Relaxed structures: P42/ncm AuBr(001) on F-43m AlAs(100)

2 cells of AuBr(001) on 2 of AlAs(100), with [1-10] along [001]; the film is strained by −4.2% and −4.2% in the plane and +4.6% along its normal. The learned potential PET-MAD placed the film on the substrate, for up to three pairs of terminations. DFT then relaxed up to 6 Å on each side of the interface, with the rest of the substrate held and the rest of the film rigid, and the same atoms of each slab alone.

The interface (14 Al, 14 As, 12 Au and 12 Br atoms), relaxed in r2SCAN+rVV10:
52
Lattice="4.0073 4.0073 0 -4.0073 4.0073 0 0 0 50.4" pbc="T T F"
As -2.002 3.728 6.733
As 2.004 4.293 6.735
Al 2.007 2.007 6.911
Al -4.006 4.005 8.204
Al 0 4.005 8.205
As 0.015 2 9.655
As -0.015 6.009 9.654
Al -2.004 2.004 11.067
Al 2.004 2.004 11.067
As -2.004 4.007 12.484
As 2.004 4.007 12.484
Al 0 0 13.901
Al 0 4.007 13.901
As 0 2.004 15.318
As 0 6.011 15.318
Al -2.004 2.004 16.735
Al 2.004 2.004 16.735
As -2.004 4.007 18.151
As 2.004 4.007 18.151
Al 0 0.001 19.569
Al 0 4.008 19.564
As 0.001 2.008 20.973
As 0.001 6.008 20.974
Al -2.002 2.005 22.406
Al 2.004 2.005 22.405
As -2.283 4.01 23.88
As 2.281 4.006 23.88
Al -0.001 4.013 24.241
Br 0.045 1.955 26.499
Br -0.068 6.051 26.494
Au 0.998 3.007 28.565
Au -1.016 4.995 28.562
Au 2.999 5.013 28.587
Au 0.99 6.994 28.582
Br -2.005 4.002 30.637
Br 1.986 3.998 30.64
Br -0.012 1.993 33.095
Br -0.012 6 33.095
Au 0.99 1.001 35.16
Au -1.011 3.004 35.153
Au 2.996 3.004 35.153
Au 0.99 5.008 35.16
Br -2.016 4.003 37.215
Br 1.991 4.003 37.215
Br -0.012 2.004 39.635
Br -0.012 6.012 39.635
Au 0.994 3.003 41.691
Au -1.015 5.002 41.693
Au 2.993 5.002 41.693
Au 0.994 7.01 41.691
Br -2.015 4.004 43.76
Br 1.993 4.004 43.76

The strained slab of P42/ncm AuBr(001) alone (12 Au and 12 Br atoms), relaxed in r2SCAN+rVV10:
24
Lattice="4.0073 4.0073 0 -4.0073 4.0073 0 0 0 30.24" pbc="T T F"
Br -0.022 1.994 6.518
Br -0.022 6.001 6.518
Au 0.982 2.99 8.585
Au -1.019 4.996 8.587
Au 2.989 4.996 8.587
Au 0.982 6.997 8.585
Br -2.023 3.995 10.645
Br 1.984 3.995 10.645
Br -0.016 1.986 13.057
Br -0.016 5.994 13.057
Au 0.986 0.994 15.121
Au -1.016 2.997 15.115
Au 2.992 2.997 15.115
Au 0.986 5.001 15.121
Br -2.02 3.997 17.177
Br 1.987 3.997 17.177
Br -0.016 1.998 19.596
Br -0.016 6.005 19.596
Au 0.99 2.997 21.652
Au -1.019 4.995 21.655
Au 2.988 4.995 21.655
Au 0.99 7.004 21.652
Br -2.019 3.998 23.722
Br 1.988 3.998 23.722

The interface (14 Al, 14 As, 12 Au and 12 Br atoms), relaxed in r2SCAN+rVV10:
52
Lattice="4.0073 4.0073 0 -4.0073 4.0073 0 0 0 53.76" pbc="T T F"
As -2.001 3.984 6.865
Al -3.483 4.006 8.658
Al -0.526 4.009 8.662
As 0.004 2.005 9.974
As 0 6.012 9.977
Al 2.004 2.027 11.405
Al 2.005 5.987 11.403
As -2.004 4.007 12.814
As 2.004 4.007 12.814
Al 0 0 14.231
Al 0 4.007 14.231
As 0 2.004 15.648
As 0 6.011 15.648
Al -2.004 2.004 17.065
Al 2.004 2.004 17.065
As -2.004 4.007 18.482
As 2.004 4.007 18.482
Al 0 0 19.898
Al 0 4.007 19.898
As -0.001 2.004 21.322
As -0.001 6.011 21.301
Al -1.984 6.011 22.726
Al 1.981 6.01 22.726
As -2.008 4.007 24.16
As 2 4.007 24.163
Al -0.003 0.536 25.478
Al -0.006 3.472 25.478
As -0.008 2.004 27.26
Br -2 4.021 29.721
Br 2.008 4.019 29.673
Au -0.998 1.014 31.738
Au 1.011 3.014 31.738
Au -2.999 3.019 31.785
Au -0.994 5.018 31.785
Br 0.008 2.013 33.802
Br 0.007 6.022 33.841
Br -1.991 4.016 36.273
Br 2.017 4.016 36.273
Au 1.018 1.02 38.331
Au -0.988 3.024 38.338
Au 3.019 3.024 38.338
Au 1.018 5.027 38.331
Br 0.013 2.019 40.394
Br 0.013 6.027 40.394
Br -1.991 4.028 42.813
Br 2.017 4.028 42.813
Au -0.985 1.019 44.869
Au -2.993 3.018 44.872
Au 1.014 3.018 44.872
Au -0.985 5.027 44.869
Br 0.014 2.02 46.939
Br 0.014 6.028 46.939
